Relaxed point defects in Sr2ErNbO6 (C2/m)

Each is one defect in a periodic cell, named by the atoms that it adds and removes. Nearby atoms may have rearranged, and its site needn't be the most stable one. Unless it was free, the lattice is the bulk crystal's, which may come from another functional.

One O vacancy (Er6Nb6O35Sr12, charge +1, atomic moments summing to 0.5 μB), loosely relaxed in r2SCAN:
59
Lattice="10.016 0 -0.0117 5.008 -8.7337 -0.0059 -3.283 0 -9.5667" pbc="T T T"
O 8.766 -5.823 -8.731
O 3.76 -2.914 -8.726
Sr 3.368 -5.753 -8.341
Sr 8.376 -2.982 -8.346
Sr 3.331 -0.001 -8.338
O 6.071 -7.352 -8.129
O 11.192 -7.236 -8.08
O 1.159 -4.43 -8.095
O 6.167 -4.306 -8.096
O 6.185 -1.503 -8.078
O 1.067 -1.383 -8.119
Nb 10.066 -5.836 -7.189
Nb 5.057 -2.899 -7.183
Nb 0.08 -0.001 -7.072
O 3.856 -7.354 -6.374
O -1.151 -1.382 -6.368
O 8.909 -7.223 -6.294
O 8.97 -4.403 -6.284
O 3.963 -4.332 -6.276
O 3.902 -1.509 -6.29
Sr 6.722 -0.003 -6.064
Sr 6.771 -5.736 -6.04
Sr 1.762 -2.999 -6.038
O 11.338 -5.823 -5.638
O 6.331 -2.907 -5.632
O 1.295 0 -5.58
Er 3.374 -5.851 -4.803
Er 8.383 -2.883 -4.809
Er 3.392 0 -4.773
O 5.422 -0.004 -3.952
O 5.411 -5.915 -3.948
O 0.404 -2.827 -3.943
Sr 10.006 -5.817 -3.537
Sr 4.999 -2.914 -3.532
Sr 5.022 -8.732 -3.424
O 7.793 -4.431 -3.369
O 2.789 -4.302 -3.36
O 12.834 -7.335 -3.293
O 7.843 -7.243 -3.268
O 2.832 -1.491 -3.265
O 7.829 -1.398 -3.285
Nb 6.706 -5.823 -2.411
Nb 1.697 -2.911 -2.406
Nb 6.689 0 -2.409
O 10.575 -7.344 -1.5
O 5.583 -4.414 -1.522
O 10.595 -4.321 -1.524
O 5.571 -1.392 -1.492
O 5.638 -7.228 -1.423
O 0.623 -1.507 -1.423
Sr 3.374 -5.779 -1.27
Sr 8.384 -2.958 -1.276
Sr 3.394 -0.001 -1.253
O 7.992 -5.74 -0.875
O 2.983 -2.983 -0.869
O 13.001 -8.729 -0.843
Er 10.014 -5.825 -0.023
Er 5.006 -2.909 -0.016
Er 9.948 -0.002 -0.011

One Nb vacancy (Er6Nb5O36Sr12, charge -5), loosely relaxed in r2SCAN:
59
Lattice="10.016 0 -0.0117 5.008 -8.7337 -0.0059 -3.283 0 -9.5667" pbc="T T T"
O 3.809 -8.643 -8.767
O 8.498 -5.819 -8.814
O 3.809 -2.997 -8.767
O 11.127 -7.282 -8.382
O 1.115 -4.369 -8.377
Sr 8.638 -8.204 -8.201
Sr 3.12 -5.821 -8.181
Sr 8.627 -3.425 -8.207
O 6.182 -7.348 -8.106
O 6.178 -4.303 -8.105
O 6.18 -1.523 -8.073
O 1.157 -1.402 -8.057
Nb 5.05 -2.887 -7.186
Nb 0.042 -0.023 -7.177
O 3.918 -7.341 -6.273
O 3.912 -4.296 -6.271
O 3.952 -1.498 -6.305
O -1.074 -1.397 -6.291
Sr 11.474 -8.2 -6.173
Sr 6.993 -5.819 -6.197
Sr 1.447 -3.45 -6.169
O 8.991 -7.276 -5.995
O 8.994 -4.358 -6.004
O 6.294 -8.639 -5.604
O 6.294 -3.016 -5.605
O 1.597 -5.824 -5.541
Er 8.307 -2.831 -4.795
Er 3.301 -0.077 -4.789
Er 3.494 -5.819 -4.718
O 5.602 -5.829 -4.069
Sr 9.84 -5.822 -4.029
O 0.437 -2.832 -3.969
O 5.446 -0.084 -3.974
Sr 4.989 -2.846 -3.535
Sr -0.019 -0.057 -3.529
O 12.91 -7.367 -3.269
O 2.897 -4.279 -3.25
O 7.851 -7.263 -3.209
O 7.851 -4.384 -3.214
O 2.829 -1.505 -3.21
O 7.837 -1.406 -3.212
Nb 11.703 -8.662 -2.407
Nb 6.689 -5.822 -2.403
Nb 1.686 -2.981 -2.397
O 10.494 -7.357 -1.559
O 5.534 -7.261 -1.59
O 5.537 -4.378 -1.595
O 10.495 -4.282 -1.553
O 0.538 -1.509 -1.583
O 5.545 -1.398 -1.584
Sr 8.398 -2.858 -1.266
Sr 3.388 -0.052 -1.262
Sr 3.547 -5.818 -0.752
O 2.93 -2.83 -0.819
O 7.937 -0.076 -0.824
O 7.786 -5.821 -0.739
Er 9.892 -5.823 -0.088
Er 5.074 -2.828 -0.005
Er 0.068 -0.082 -0.002

One Nb vacancy (Er6Nb5O36Sr12, charge -4, atomic moments summing to 1 μB), loosely relaxed in r2SCAN:
59
Lattice="10.016 0 -0.0117 5.008 -8.7337 -0.0059 -3.283 0 -9.5667" pbc="T T T"
O 3.791 -8.628 -8.753
O 8.512 -5.818 -8.83
O 3.788 -3.013 -8.751
O 11.111 -7.245 -8.382
O 1.099 -4.408 -8.379
Sr 8.615 -8.213 -8.222
Sr 3.178 -5.822 -8.192
Sr 8.6 -3.418 -8.228
O 6.18 -7.361 -8.117
O 6.17 -4.296 -8.113
O 6.165 -1.5 -8.08
O 1.135 -1.433 -8.059
Nb 5.05 -2.874 -7.185
Nb 0.042 -0.036 -7.178
O 3.926 -7.349 -6.262
O 3.916 -4.283 -6.257
O 3.971 -1.467 -6.307
O -1.059 -1.421 -6.287
Sr 11.505 -8.215 -6.157
Sr 6.926 -5.821 -6.185
Sr 1.476 -3.437 -6.152
O 9.007 -7.232 -5.994
O 9.009 -4.401 -6.002
O 6.315 -8.624 -5.62
O 6.312 -3.027 -5.619
O 1.585 -5.825 -5.527
Er 8.313 -2.845 -4.78
Er 3.308 -0.063 -4.775
Er 3.489 -5.819 -4.72
O 5.59 -5.827 -4.057
O 0.436 -2.831 -3.966
O 5.446 -0.086 -3.972
Sr 9.878 -5.822 -3.94
Sr 4.995 -2.856 -3.544
Sr -0.013 -0.047 -3.542
O 12.903 -7.366 -3.259
O 7.853 -7.259 -3.214
O 7.852 -4.387 -3.217
O 2.889 -4.281 -3.238
O 2.832 -1.498 -3.23
O 7.839 -1.415 -3.229
Nb 11.702 -8.665 -2.407
Nb 6.69 -5.822 -2.401
Nb 1.685 -2.977 -2.397
O 10.501 -7.357 -1.568
O 5.532 -7.257 -1.585
O 5.534 -4.382 -1.589
O 10.502 -4.281 -1.558
O 0.535 -1.498 -1.568
O 5.542 -1.406 -1.566
Sr 8.392 -2.866 -1.255
Sr 3.384 -0.045 -1.253
Sr 3.507 -5.82 -0.839
O 2.929 -2.825 -0.824
O 7.939 -0.079 -0.829
O 7.797 -5.821 -0.747
Er 9.898 -5.824 -0.083
Er 5.068 -2.841 -0.022
Er 0.063 -0.069 -0.016

One interstitial O atom (Er6Nb6O37Sr12, charge -1, atomic moments summing to 0.9 μB), loosely relaxed in r2SCAN:
61
Lattice="10.016 0 -0.0117 5.008 -8.7337 -0.0059 -3.283 0 -9.5667" pbc="T T T"
Er 1.703 -8.658 -9.553
Er 1.688 -2.993 -9.521
O 1.414 -5.229 -8.796
O 3.735 -8.61 -8.721
O 8.708 -5.772 -8.743
O 3.711 -3.01 -8.694
Sr 8.424 -8.548 -8.295
Sr 8.299 -2.989 -8.321
Sr 3.648 -5.846 -8.203
O 6.175 -1.598 -8.227
O 1.239 -1.202 -8.241
O 6.087 -7.217 -8.063
O 6.092 -4.352 -8.064
O 10.846 -7.516 -7.936
O 0.56 -3.753 -7.681
Nb 10.097 -5.731 -7.251
Nb 5.047 -2.861 -7.204
Nb 0.066 -0.023 -7.209
O -1.048 -1.435 -6.356
O 3.977 -1.401 -6.342
O 3.958 -7.365 -6.195
O 8.913 -7.11 -6.203
O 8.799 -4.532 -6.158
O 3.982 -4.23 -6.166
Sr 6.735 -5.823 -6.045
Sr 6.749 -0.041 -6.044
Sr 1.84 -2.745 -5.91
O 1.38 -5.727 -5.739
O 6.349 -2.772 -5.673
O 1.34 -0.049 -5.65
Er 8.387 -8.642 -4.801
Er 3.362 -5.804 -4.775
Er 8.378 -2.91 -4.821
O 5.402 -5.873 -3.959
O 5.397 -0.043 -3.956
O 0.384 -2.878 -3.947
Sr 9.959 -5.771 -3.647
Sr 4.975 -2.847 -3.581
Sr 4.978 -8.652 -3.547
O 2.79 -1.502 -3.358
O 12.752 -7.302 -3.325
O 7.809 -7.207 -3.263
O 7.817 -4.391 -3.307
O 2.761 -4.284 -3.298
O 7.825 -1.361 -3.324
Nb 6.663 -5.767 -2.389
Nb 1.653 -2.863 -2.39
Nb 6.663 -0.003 -2.393
O 5.563 -4.293 -1.667
O 10.526 -7.33 -1.52
O 5.53 -7.165 -1.499
O 10.54 -4.252 -1.501
O 0.566 -1.426 -1.524
O 5.596 -1.43 -1.495
Sr 3.347 -5.791 -1.29
Sr 8.328 -2.858 -1.265
Sr 3.38 -0.051 -1.244
O 12.969 -8.698 -0.88
O 7.941 -5.737 -0.852
O 2.942 -2.841 -0.855
Er 9.993 -5.801 -0.053

One interstitial Sr atom (Er6Nb6O36Sr13, charge +2), loosely relaxed in r2SCAN:
61
Lattice="10.016 0 -0.0117 5.008 -8.7337 -0.0059 -3.283 0 -9.5667" pbc="T T T"
Sr 7.395 -2.908 -9.281
O 8.739 -5.482 -8.593
O 3.702 -2.911 -8.647
O -1.279 -0.342 -8.586
Sr 3.407 -5.63 -8.308
Sr 3.407 -0.192 -8.307
O 6.235 -7.451 -8.21
O 11.246 -7.104 -8.211
O 5.948 -4.412 -8.117
O 5.943 -1.406 -8.116
O 1.221 -4.361 -7.933
O 1.219 -1.462 -7.933
Sr -0.612 -2.914 -7.633
Nb 5.124 -8.642 -7.127
Nb 10.135 -5.915 -7.132
Nb 5.036 -2.911 -7.105
O 9.003 -7.337 -6.41
O 3.995 -7.219 -6.405
O 3.962 -4.269 -6.152
Sr 6.833 -5.816 -6.098
O 3.964 -1.555 -6.147
Sr 6.834 -0.002 -6.097
O 9.104 -4.567 -5.955
Sr 1.95 -2.909 -5.905
O -0.914 -1.257 -5.947
O 6.474 -2.912 -5.739
O 6.413 -8.559 -5.628
O 11.419 -6.001 -5.629
Er 8.452 -8.682 -4.767
Er 3.445 -5.871 -4.763
Er 8.395 -2.909 -4.672
O 5.488 -5.817 -3.985
O 5.486 -0.021 -3.983
O 0.476 -2.911 -3.949
Sr 10.011 -5.755 -3.569
Sr 5.104 -2.901 -3.568
Sr -0.004 -0.058 -3.561
O 12.901 -7.357 -3.3
O 7.897 -7.195 -3.292
O 2.881 -4.308 -3.293
O 2.876 -1.506 -3.29
O 7.778 -4.383 -3.239
O 7.782 -1.435 -3.235
Nb 1.764 -2.91 -2.508
Nb 11.718 -8.676 -2.415
Nb 6.711 -5.875 -2.411
O 10.574 -7.312 -1.559
O 10.571 -4.323 -1.56
O 5.566 -7.237 -1.55
O 0.554 -1.494 -1.55
O 5.621 -4.419 -1.446
O 5.623 -1.399 -1.439
Sr 8.054 -2.913 -1.317
Sr 3.373 -5.807 -1.194
Sr 3.378 -0.007 -1.195
O 12.982 -8.65 -0.842
O 7.975 -5.902 -0.837
O 2.892 -2.911 -0.746
Er 10.018 -5.903 -0.05
Er 5.007 -8.645 -0.044
Er 5.016 -2.911 -0.026

One interstitial Sr atom (Er6Nb6O36Sr13, charge +3, atomic moments summing to 0.8 μB), loosely relaxed in r2SCAN:
61
Lattice="10.016 0 -0.0117 5.008 -8.7337 -0.0059 -3.283 0 -9.5667" pbc="T T T"
Sr 7.392 -2.906 -9.286
O 3.688 -2.912 -8.634
O 8.697 -5.418 -8.545
O -1.316 -0.409 -8.535
Sr 3.399 -5.636 -8.318
Sr 3.399 -0.182 -8.318
O 6.213 -7.452 -8.222
O 11.226 -7.098 -8.225
O 5.899 -4.413 -8.163
O 5.9 -1.402 -8.156
O 1.214 -4.362 -7.936
O 1.214 -1.454 -7.94
Sr -0.611 -2.907 -7.601
Nb 5.139 -8.634 -7.106
Nb 10.145 -5.916 -7.115
Nb 5.028 -2.907 -7.094
O 8.999 -7.335 -6.42
O 3.983 -7.221 -6.418
O 3.968 -1.554 -6.151
Sr 11.846 -8.732 -6.113
Sr 6.84 -5.816 -6.113
O 3.976 -4.268 -6.149
O 9.118 -4.57 -5.93
Sr 1.954 -2.915 -5.892
O -0.892 -1.247 -5.915
O 6.522 -2.907 -5.803
O 6.42 -8.548 -5.629
O 11.425 -5.998 -5.632
Er 8.461 -8.678 -4.764
Er 3.45 -5.875 -4.759
Er 8.407 -2.909 -4.65
O 5.496 -5.799 -3.996
O 5.496 -0.049 -3.992
O 0.48 -2.914 -3.945
Sr 10.015 -5.749 -3.566
Sr 5.111 -2.9 -3.575
Sr -0.001 -0.068 -3.554
O 12.899 -7.36 -3.304
O 7.898 -7.2 -3.288
O 2.888 -4.311 -3.296
O 2.884 -1.507 -3.296
O 7.781 -4.382 -3.227
O 7.79 -1.442 -3.215
Nb 1.78 -2.91 -2.506
Nb 11.716 -8.684 -2.424
Nb 6.703 -5.872 -2.426
O 10.571 -7.319 -1.567
O 5.567 -7.235 -1.556
O 10.584 -4.33 -1.562
O 0.569 -1.489 -1.551
O 5.641 -4.425 -1.429
O 5.639 -1.398 -1.425
Sr 8.06 -2.919 -1.303
Sr 3.368 -5.811 -1.192
Sr 3.37 -0.013 -1.189
O 12.983 -8.611 -0.849
O 7.978 -5.93 -0.847
O 2.893 -2.911 -0.749
Er 5 -8.645 -0.058
Er 10.013 -5.907 -0.066
Er 4.997 -2.911 -0.03

One interstitial Er atom (Er7Nb6O36Sr12, charge +3), loosely relaxed in r2SCAN:
61
Lattice="10.016 0 -0.0117 5.008 -8.7337 -0.0059 -3.283 0 -9.5667" pbc="T T T"
Er 8.771 -4.22 -9.001
O 8.783 -6.251 -8.763
O 3.741 -3.115 -8.688
O 3.706 -8.676 -8.595
Sr 3.337 -5.87 -8.357
O 0.933 -4.564 -8.395
O 6.553 -4.048 -8.378
Sr 3.413 0.001 -8.332
O 1.099 -1.353 -8.068
O 5.772 -1.258 -8.076
O 6.157 -7.191 -7.954
O 11.259 -7.256 -7.933
Sr 7.973 -2.038 -7.76
Nb 4.958 -2.867 -7.169
Nb 5.145 -8.597 -7.079
Nb 10.166 -5.953 -7.075
O 8.978 -4.232 -6.666
O 4.339 -4.523 -6.36
O 3.898 -7.299 -6.269
O 3.785 -1.707 -6.167
O 9.019 -7.121 -6.056
Sr 1.536 -2.876 -6.081
Sr 6.763 -5.636 -6.05
O -0.896 -1.24 -5.897
Sr 11.842 -8.627 -5.807
O 6.478 -2.754 -5.803
O 1.38 -5.523 -5.652
O 6.4 -8.652 -5.59
Er 3.444 -5.773 -4.808
Er 8.406 -2.951 -4.727
Er 3.355 -0.017 -4.699
O 5.404 -5.998 -3.92
O 5.386 -0.154 -3.927
O 10.408 -3.116 -3.85
Sr 5.074 -2.84 -3.567
O 12.661 -7.378 -3.498
Sr 10.049 -5.96 -3.501
O 7.847 -4.611 -3.511
Sr -0.046 -0.031 -3.544
O 2.962 -4.255 -3.298
O 2.769 -1.535 -3.251
O 7.769 -1.54 -3.213
O 7.857 -7.339 -3.149
Nb 6.715 -5.864 -2.443
Nb 1.73 -2.949 -2.435
Nb 6.658 -0.077 -2.367
O 5.626 -4.39 -1.607
O 10.461 -7.473 -1.504
Sr 3.476 -6.014 -1.501
O 5.632 -7.232 -1.435
O 10.989 -4.574 -1.395
O 0.554 -1.625 -1.399
O 5.603 -1.439 -1.438
Sr 8.437 -3.064 -1.186
Sr 3.303 -0.174 -1.175
O 13.015 -8.548 -0.95
O 7.97 -5.659 -0.859
O 2.959 -2.806 -0.749
Er 14.988 -8.701 -0.063
Er 9.878 -6.002 -0.078
Er 5.044 -2.946 -0.034

One interstitial Er atom (Er7Nb6O36Sr12, charge +2, atomic moments summing to 0.9 μB), loosely relaxed in r2SCAN:
61
Lattice="10.016 0 -0.0117 5.008 -8.7337 -0.0059 -3.283 0 -9.5667" pbc="T T T"
Er 8.841 -4.257 -8.905
O 8.751 -6.309 -8.807
O 3.761 -3.105 -8.695
O 3.713 -8.705 -8.598
Sr 3.329 -5.857 -8.353
O 1.023 -4.519 -8.368
O 6.557 -4.053 -8.368
Sr 3.409 -0.004 -8.313
O 1.126 -1.352 -8.051
O 5.759 -1.251 -8.065
O 6.136 -7.197 -7.987
O 11.293 -7.244 -8.028
Sr 7.948 -2.049 -7.745
Nb 4.956 -2.869 -7.156
Nb 5.142 -8.6 -7.083
Nb 10.127 -5.973 -7.139
O 8.975 -4.167 -6.609
O 4.368 -4.535 -6.362
O 3.908 -7.29 -6.279
O 3.753 -1.742 -6.157
Sr 1.493 -2.978 -6.1
O 9.01 -7.143 -6.003
Sr 6.777 -5.673 -6.039
Sr 11.78 -8.506 -5.865
O -0.897 -1.22 -5.888
O 6.464 -2.728 -5.791
O 6.394 -8.589 -5.589
O 1.415 -5.558 -5.641
Er 3.421 -5.76 -4.818
Er 8.4 -2.934 -4.719
Er 3.347 -0.028 -4.701
O 5.397 -6.021 -3.914
O 5.394 -0.194 -3.946
O 10.404 -3.127 -3.829
Sr 10.046 -5.945 -3.57
Sr 5.072 -2.826 -3.566
Sr -0.051 -0.027 -3.553
O 12.673 -7.387 -3.498
O 7.824 -4.619 -3.539
O 2.977 -4.249 -3.288
O 7.774 -1.55 -3.178
O 2.774 -1.535 -3.221
O 7.859 -7.344 -3.141
Nb 6.715 -5.868 -2.447
Nb 1.731 -2.956 -2.405
Nb 6.653 -0.068 -2.382
O 10.452 -7.456 -1.55
O 5.626 -4.389 -1.61
Sr 3.472 -6.018 -1.5
O 5.636 -7.243 -1.449
O 11.017 -4.569 -1.377
O 0.543 -1.628 -1.408
O 5.583 -1.419 -1.443
Sr 8.448 -3.059 -1.183
Sr 3.31 -0.162 -1.165
O 13.004 -8.56 -0.95
O 7.973 -5.643 -0.868
O 2.95 -2.803 -0.713
Er 14.983 -8.699 -0.062
Er 9.899 -5.989 -0.091
Er 5.053 -2.93 -0.032

One interstitial Nb atom (Er6Nb7O36Sr12, charge +5), loosely relaxed in r2SCAN:
61
Lattice="10.016 0 -0.0117 5.008 -8.7337 -0.0059 -3.283 0 -9.5667" pbc="T T T"
Er 1.683 -8.582 -9.565
Er 6.741 -5.838 -9.522
Sr 7.381 -2.765 -8.852
O 3.872 -2.772 -8.805
O 3.703 -8.494 -8.59
O 10.66 -6.963 -8.561
Sr 3.499 -5.805 -8.37
Sr 3.504 -0.176 -8.401
O 8.711 -4.935 -8.294
O 5.804 -4.486 -8.1
O 6.26 -7.473 -8.047
O 1.452 -4.33 -7.962
O 1.173 -1.64 -8.049
O 5.869 -1.226 -7.958
Nb -0.11 -3.263 -7.889
Nb 0.102 -0.001 -7.171
Nb 4.909 -2.932 -7.115
Nb 10.07 -6.051 -7.017
O -1.066 -1.862 -6.815
O 8.756 -7.214 -6.352
O 3.855 -4.321 -6.207
O 9.71 -4.271 -6.057
O 4.086 -7.58 -6.003
Sr 6.649 -5.737 -6.031
O 3.983 -1.602 -6.032
O 6.458 -3.081 -5.856
Sr 6.801 -0.187 -5.907
O 11.451 -6.343 -5.776
Sr 1.929 -2.859 -5.605
O 1.285 -0.357 -5.6
Er 8.394 -2.938 -4.874
Er 8.348 -8.73 -4.723
Er 3.377 -5.889 -4.735
O 10.374 -8.45 -3.923
O 5.39 -5.749 -3.949
Sr 5.053 -2.961 -3.666
O 0.296 -2.665 -3.7
O 7.7 -1.281 -3.677
Sr 4.985 -8.648 -3.485
Sr 10.027 -5.89 -3.409
O 7.834 -4.438 -3.448
O 7.73 -7.246 -3.339
O 2.674 -4.273 -3.324
O 12.857 -7.226 -3.167
O 2.89 -1.555 -3.174
Nb 11.721 -8.67 -2.449
Nb 6.703 -5.831 -2.437
Nb 1.635 -2.851 -2.388
O 5.541 -1.373 -1.668
O 5.629 -4.379 -1.561
Sr 8.324 -2.84 -1.56
O 5.577 -7.143 -1.486
O 10.609 -4.228 -1.357
O 10.801 -7.32 -1.303
O 0.783 -1.43 -1.288
Sr 8.344 -8.652 -1.224
Sr 3.37 -5.713 -1.209
O 8.1 -5.891 -0.958
O 8.085 -0.333 -1.05
O 2.997 -3.018 -0.292
Er 5.297 -2.825 -0.223

O in place of one Sr atom (Er6Nb6O37Sr11, charge +2, atomic moments summing to 1.7 μB), loosely relaxed in r2SCAN:
60
Lattice="10.016 0 -0.0117 5.008 -8.7337 -0.0059 -3.283 0 -9.5667" pbc="T T T"
Er 6.814 -5.802 -9.564
Er 1.808 -2.938 -9.558
O 8.872 -6.106 -8.748
O 3.868 -2.638 -8.741
O -1.293 -0.008 -8.728
Sr 3.434 -6.047 -8.457
Sr 8.443 -2.693 -8.462
O 1.232 -4.756 -8.326
O 6.242 -3.991 -8.324
O 6.096 -7.298 -8.155
Sr 3.239 -0.004 -8.25
O 1.088 -1.45 -8.139
O 11.209 -7.62 -7.739
O 6.195 -1.122 -7.736
Nb -0.006 -0.002 -7.154
Nb 9.939 -5.68 -7.106
Nb 4.932 -3.061 -7.097
O 6.162 -0.004 -6.932
O 3.887 -4.502 -6.505
O 8.897 -4.237 -6.512
O 4.084 -7.285 -6.259
O 8.898 -7.077 -6.173
O 3.888 -1.663 -6.166
O -0.923 -1.448 -6.244
Sr 6.633 -5.857 -6.004
Sr 1.625 -2.887 -5.992
O 6.415 -8.729 -5.728
O 11.254 -5.558 -5.644
O 6.243 -3.178 -5.632
Er 3.249 -5.917 -4.824
Er 8.256 -2.824 -4.832
Er 3.378 -0.002 -4.839
O 5.321 -5.91 -3.895
O 0.309 -2.842 -3.886
O 10.352 -8.723 -3.764
Sr 0.041 -0.004 -3.647
Sr 9.992 -5.926 -3.497
O 7.856 -4.539 -3.493
O 2.852 -4.197 -3.487
Sr 4.979 -2.805 -3.485
O 7.724 -7.315 -3.291
O 2.707 -1.42 -3.287
O 12.8 -7.308 -3.218
O 7.788 -1.433 -3.212
Nb 6.712 -5.806 -2.478
Nb 1.706 -2.936 -2.471
Nb 6.84 -0.003 -2.246
O 10.774 -4.445 -1.584
O 5.759 -4.297 -1.582
O 10.583 -7.378 -1.472
O 5.586 -1.36 -1.452
O 5.572 -7.094 -1.334
Sr 3.415 -5.639 -1.291
Sr 8.423 -3.108 -1.296
O 0.555 -1.652 -1.329
Sr 3.454 -0.004 -1.239
O 8.082 -5.77 -0.952
O 3.074 -2.956 -0.945
O 12.997 -8.723 -0.697
Er 0.057 -0.005 -0.178

O in place of one Sr atom (Er6Nb6O37Sr11, charge -2), loosely relaxed in r2SCAN:
60
Lattice="10.016 0 -0.0117 5.008 -8.7337 -0.0059 -3.283 0 -9.5667" pbc="T T T"
Er -3.209 0 -9.513
O 8.763 -5.628 -8.795
O -1.177 -0.082 -8.781
O 3.736 -3.164 -8.706
O 1.177 -6.981 -8.369
Sr 8.425 -3.035 -8.357
O 6.109 -1.729 -8.374
Sr 3.354 -0.08 -8.429
O 6.262 -7.463 -8.289
Sr 3.402 -5.686 -8.326
O 1.265 -1.394 -8.089
O 6.056 -4.489 -8.034
O 0.999 -4.252 -8.041
Nb 10.065 -5.839 -7.21
Nb 5.066 -2.925 -7.181
Nb 0.06 -0.018 -7.233
O 8.886 -7.242 -6.505
O 4.203 -7.171 -6.405
O 3.922 -1.51 -6.405
O -0.836 -1.515 -6.318
O 8.859 -4.496 -6.225
O 3.87 -4.25 -6.159
Sr 6.693 -5.931 -6.099
Sr 1.695 -2.863 -6.038
O 6.423 -8.652 -5.699
O 11.32 -5.718 -5.691
O 6.301 -3.043 -5.657
Er 8.48 -8.712 -4.939
Er 8.31 -2.857 -4.853
Er 3.315 -5.926 -4.844
O 10.707 -8.196 -4.32
O 5.395 -5.755 -3.955
O 10.339 -3.013 -3.953
Sr 9.993 -5.634 -3.577
Sr 4.942 -3.154 -3.595
Sr 0.092 -0.037 -3.583
O 7.877 -7.151 -3.452
O 2.636 -1.537 -3.516
O 5.095 -0.557 -3.484
O 2.718 -4.408 -3.259
O 7.753 -4.319 -3.252
O 7.857 -1.368 -3.305
O 13.075 -7.337 -3.235
Nb 11.823 -8.676 -2.447
Nb 6.724 -5.838 -2.438
Nb 1.663 -2.889 -2.429
O 10.648 -7.239 -1.654
O 5.718 -7.325 -1.574
O 0.565 -1.454 -1.561
O 5.545 -4.495 -1.464
O 10.533 -4.194 -1.428
Sr 8.47 -8.711 -1.344
Sr 3.469 -5.93 -1.212
Sr 8.376 -2.807 -1.221
O 5.875 -1.331 -1.214
O 3.024 -2.735 -0.958
O 13.071 -8.604 -0.892
O 8 -5.882 -0.9
Er 10.039 -5.828 -0.045
Er 5.024 -2.902 -0.009

O in place of one Sr atom (Er6Nb6O37Sr11, charge -4), loosely relaxed in r2SCAN:
60
Lattice="10.016 0 -0.0117 5.008 -8.7337 -0.0059 -3.283 0 -9.5667" pbc="T T T"
Er 6.672 -5.816 -9.504
Er 1.629 -2.801 -9.497
Er 1.986 -8.711 -9.335
O -0.94 -0.784 -9.063
O 8.615 -5.51 -8.655
O 3.694 -2.894 -8.687
O 10.753 -7.052 -8.472
Sr 3.307 -5.454 -8.413
Sr 8.43 -3.033 -8.296
O 6.205 -1.777 -8.274
Sr 3.338 -0.009 -8.324
O 6.152 -7.421 -8.114
O 5.844 -4.534 -7.971
O 0.997 -4.272 -7.955
O 1.299 -1.339 -8.024
O 3.203 -7.695 -7.798
Nb 4.841 -8.712 -7.277
Nb 9.998 -5.848 -7.156
Nb 5.052 -2.894 -7.124
O 8.816 -7.238 -6.372
O -0.907 -1.564 -6.297
O 3.999 -1.48 -6.295
O 3.766 -4.246 -6.19
O 8.809 -4.53 -6.113
Sr 6.609 -5.989 -5.973
Sr 1.658 -2.725 -6.012
O 4.534 -7.355 -5.742
O 11.248 -5.872 -5.648
O 6.243 -3.079 -5.565
O 1.459 -0.226 -5.631
Er 3.26 -5.909 -4.85
Er 8.283 -2.888 -4.804
Er 3.412 -0.001 -4.847
O 10.329 -2.988 -3.919
O 5.274 -5.536 -3.776
Sr 5.011 -8.724 -3.658
O 10.254 -8.506 -3.647
O 7.657 -7.131 -3.487
Sr 9.971 -5.698 -3.5
Sr 4.903 -3.062 -3.441
O 2.572 -4.46 -3.3
O 2.831 -1.596 -3.325
O 7.802 -1.378 -3.309
O 12.89 -7.326 -3.204
O 7.739 -4.318 -3.14
Nb 11.765 -8.711 -2.404
Nb 6.627 -5.806 -2.356
Nb 1.617 -2.921 -2.36
O 5.61 -7.319 -1.51
O 0.606 -1.459 -1.546
O 5.57 -1.453 -1.508
Sr 8.487 -8.625 -1.426
O 10.41 -4.222 -1.405
O 10.785 -7.275 -1.312
O 5.599 -4.529 -1.203
Sr 8.382 -2.682 -1.167
Sr 3.331 -5.892 -1.129
O 7.997 -6.043 -0.902
O 2.984 -3.205 -0.945
O 8.012 -0.164 -0.825

O in place of one Sr atom (Er6Nb6O37Sr11, charge +1, atomic moments summing to 0.9 μB), loosely relaxed in r2SCAN:
60
Lattice="10.016 0 -0.0117 5.008 -8.7337 -0.0059 -3.283 0 -9.5667" pbc="T T T"
Er 6.809 -5.787 -9.562
Er 1.803 -2.955 -9.556
O 8.868 -6.055 -8.74
O 3.863 -2.686 -8.736
O -1.283 -0.006 -8.728
Sr 3.432 -6.066 -8.451
Sr 8.441 -2.673 -8.456
O 1.251 -4.771 -8.312
O 6.261 -3.972 -8.312
Sr 3.256 -0.006 -8.341
O 6.11 -7.282 -8.131
O 1.101 -1.464 -8.118
O 11.19 -7.626 -7.741
O 6.179 -1.114 -7.737
Nb 9.943 -5.678 -7.099
Nb 4.935 -3.061 -7.092
Nb 0.011 -0.003 -7.145
O 6.212 -0.004 -6.926
O 3.909 -4.514 -6.499
O 8.919 -4.224 -6.504
O 4.072 -7.29 -6.264
O -0.938 -1.444 -6.252
O 8.889 -7.068 -6.183
O 3.878 -1.669 -6.18
Sr 6.641 -5.866 -5.99
Sr 1.634 -2.878 -5.981
O 6.413 -8.733 -5.704
O 11.259 -5.556 -5.633
O 6.247 -3.183 -5.623
Er 3.259 -5.917 -4.817
Er 8.264 -2.819 -4.822
Er 3.446 -0.002 -4.813
O 5.328 -5.929 -3.901
O 0.318 -2.822 -3.893
O 5.34 -0.014 -3.771
Sr 0.013 -0.004 -3.628
Sr 9.991 -5.964 -3.489
O 7.861 -4.543 -3.492
O 2.858 -4.192 -3.487
Sr 4.982 -2.767 -3.48
O 7.732 -7.306 -3.282
O 2.71 -1.426 -3.277
O 12.8 -7.281 -3.227
O 7.799 -1.455 -3.216
Nb 6.716 -5.801 -2.474
Nb 1.707 -2.939 -2.467
Nb 6.71 -0.001 -2.367
O 10.749 -4.445 -1.604
O 5.732 -4.299 -1.601
O 10.599 -7.356 -1.412
O 5.596 -1.38 -1.397
O 5.578 -7.095 -1.332
Sr 3.397 -5.686 -1.302
Sr 8.404 -3.059 -1.308
O 0.562 -1.651 -1.323
Sr 3.464 -0.003 -1.255
O 8.065 -5.748 -0.934
O 3.059 -2.981 -0.93
O 13.002 -8.728 -0.787
Er 0.015 -0.004 -0.186
